Relaxed crystal structures

NaMnBO3 (C2/c), relaxed in r2SCAN+U:
{"group": "C2/c", "cell": {"a": 5.081, "b": 8.997, "c": 5.775, "beta": 101.53}, "sites": [["Na", "4e", 0, 0.3351, 0.25], ["Mn", "4a", 0, 0, 0], ["B", "4e", 0, 0.6695, 0.25], ["O", "4e", 0, 0.8228, 0.25], ["O", "8f", 0.214, 0.406, 0.6932]]}

NaMnB2O5 (C2/c), relaxed in r2SCAN+U:
{"group": "C2/c", "cell": {"a": 7.25, "b": 9.285, "c": 5.891, "beta": 107.77}, "sites": [["Na", "4e", 0, 0.7134, 0.25], ["Mn", "4e", 0, 0.0829, 0.25], ["B", "8f", 0.1726, 0.3699, 0.2705], ["O", "4e", 0, 0.4447, 0.25], ["O", "8f", 0.1699, 0.2281, 0.2103], ["O", "8f", 0.3465, 0.4375, 0.3493]]}

NaMnAsO4 (Imma), relaxed in r2SCAN+U:
{"group": "Imma", "cell": {"a": 5.891, "b": 6.32, "c": 8.56}, "sites": [["Mn", "4a", 0, 0, 0], ["Na", "4d", 0.25, 0.25, 0.75], ["As", "4e", 0, 0.25, 0.3668], ["O", "8h", 0, 0.0293, 0.2556], ["O", "8i", 0.2634, 0.25, 0.0147]]}

NaMn3O6 (Cmcm), relaxed in r2SCAN+U:
{"group": "Cmcm", "cell": {"a": 8.526, "b": 5.137, "c": 11.356}, "sites": [["Mn", "4a", 0, 0, 0], ["Mn", "8e", 0.3344, 0, 0], ["Na", "4c", 0, 0.3215, 0.25], ["O", "8f", 0, 0.6271, 0.0924], ["O", "16h", 0.1669, 0.1747, 0.084]]}

NaMnB2O5 (C2/c), relaxed in r2SCAN:
{"group": "C2/c", "cell": {"a": 7.246, "b": 9.262, "c": 5.881, "beta": 107.74}, "sites": [["Na", "4e", 0, 0.714, 0.25], ["Mn", "4e", 0, 0.0831, 0.25], ["B", "8f", 0.1725, 0.3703, 0.2702], ["O", "4e", 0, 0.4454, 0.25], ["O", "8f", 0.1693, 0.228, 0.2105], ["O", "8f", 0.3466, 0.4379, 0.3483]]}

NaMnB2O5 (P-1), relaxed in r2SCAN+U:
{"group": "P-1", "cell": {"a": 5.243, "b": 6.107, "c": 6.359, "alpha": 71.5, "beta": 84.93, "gamma": 77.09}, "sites": [["Mn", "1a", 0, 0, 0], ["Mn", "1b", 0, 0, 0.5], ["Na", "2i", 0.3987, 0.3707, 0.2654], ["B", "2i", 0.4649, 0.1054, 0.7435], ["B", "2i", 0.1138, 0.4506, 0.7324], ["O", "2i", 0.2858, 0.9617, 0.7873], ["O", "2i", 0.7226, 0.0094, 0.7231], ["O", "2i", 0.382, 0.3447, 0.7149], ["O", "2i", 0.9522, 0.332, 0.8807], ["O", "2i", 0.0313, 0.6729, 0.5986]]}

NaMn3O6 (P21/m), relaxed in r2SCAN+U:
{"group": "P2_1/m", "cell": {"a": 12.668, "b": 2.861, "c": 6.463, "beta": 94.7}, "sites": [["Mn", "2e", 0.0707, 0.75, 0.871], ["Mn", "2e", 0.253, 0.25, 0.1113], ["Mn", "2e", 0.428, 0.75, 0.3548], ["Na", "2e", 0.2436, 0.25, 0.6087], ["O", "2e", 0.0708, 0.25, 0.6933], ["O", "2e", 0.0768, 0.25, 0.0838], ["O", "2e", 0.227, 0.75, 0.9115], ["O", "2e", 0.2746, 0.75, 0.3151], ["O", "2e", 0.4257, 0.25, 0.1707], ["O", "2e", 0.4247, 0.25, 0.5598]]}

NaMnB2O5 (P-1), relaxed in r2SCAN+U:
{"group": "P-1", "cell": {"a": 5.865, "b": 5.874, "c": 6.419, "alpha": 105.49, "beta": 86.53, "gamma": 74.67}, "sites": [["Mn", "2i", 0.1763, 0.93, 0.7803], ["Na", "2i", 0.7885, 0.5212, 0.715], ["B", "2i", 0.6199, 0.0574, 0.7933], ["B", "2i", 0.2886, 0.372, 0.7228], ["O", "2i", 0.5057, 0.8802, 0.7514], ["O", "2i", 0.1304, 0.2417, 0.7384], ["O", "2i", 0.8364, 0.003, 0.8658], ["O", "2i", 0.2104, 0.5845, 0.6693], ["O", "2i", 0.5234, 0.2905, 0.767]]}

NaMnB2O5 (P1), relaxed in r2SCAN+U:
{"group": "P1", "cell": {"a": 5.885, "b": 5.872, "c": 3.313, "alpha": 59.55, "beta": 80.11, "gamma": 75.7}, "sites": [["Mn", "1a", 0, 0, 0], ["Na", "1a", 0.6226, 0.6438, 0.9187], ["B", "1a", 0.4548, 0.117, -0.0215], ["B", "1a", 0.1238, 0.4729, 0.9261], ["O", "1a", 0.3224, 0.9782, 0.917], ["O", "1a", 0.9684, 0.2993, 0.1031], ["O", "1a", 0.6747, 0.9941, 0.1167], ["O", "1a", 0.0338, 0.7363, 0.7881], ["O", "1a", 0.3657, 0.3856, 0.8798]]}
